Relaxed surfaces of HoNaCl4 (P2/c)

Miller indices refer to the conventional cell with roughly a = 6.3 Å, b = 7.5 Å, c = 6.7 Å, beta = 92.0°. A slab's termination, or an adsorbate's site, needn't be the most stable one. Unless it was free, the lattice is the bulk crystal's, which may come from another functional.

A (010) slab (8 Cl, 2 Ho and 2 Na atoms), relaxed in r2SCAN+rVV10:
12
Lattice="6.2376 0 0 -0.1465 6.6893 0 0 0 21.0965" pbc="T T F"
Cl 4.61 3.876 7.636
Cl 1.408 6.158 7.636
Na 3.082 1.672 8.026
Ho -0.11 5.017 9.292
Cl 4.786 0.459 9.777
Cl 1.378 2.886 9.777
Cl 4.713 3.804 11.319
Cl 1.305 6.23 11.319
Ho -0.037 1.672 11.804
Na 3.009 5.017 13.07
Cl 4.683 0.532 13.46
Cl 1.481 2.813 13.46

A (010) slab with CO added as an adsorbate (1 C, 8 Cl, 2 Ho, 2 Na and 1 O atoms), relaxed in r2SCAN+rVV10 with the first 6 atoms held:
14
Lattice="6.2376 0 0 -0.1465 6.6893 0 0 0 21.0965" pbc="T T F"
Cl 4.61 3.876 6.386
Cl 1.408 6.158 6.386
Na 3.082 1.672 6.776
Ho -0.11 5.017 8.042
Cl 4.786 0.459 8.527
Cl 1.378 2.886 8.527
Cl 1.328 6.237 10.035
Cl 4.731 3.814 10.099
Ho -0.025 1.668 10.542
Na 2.966 5.043 11.858
Cl 4.782 0.481 12.243
Cl 1.539 2.744 12.202
C 1.623 6.19 13.849
O 1.13 6.686 14.728
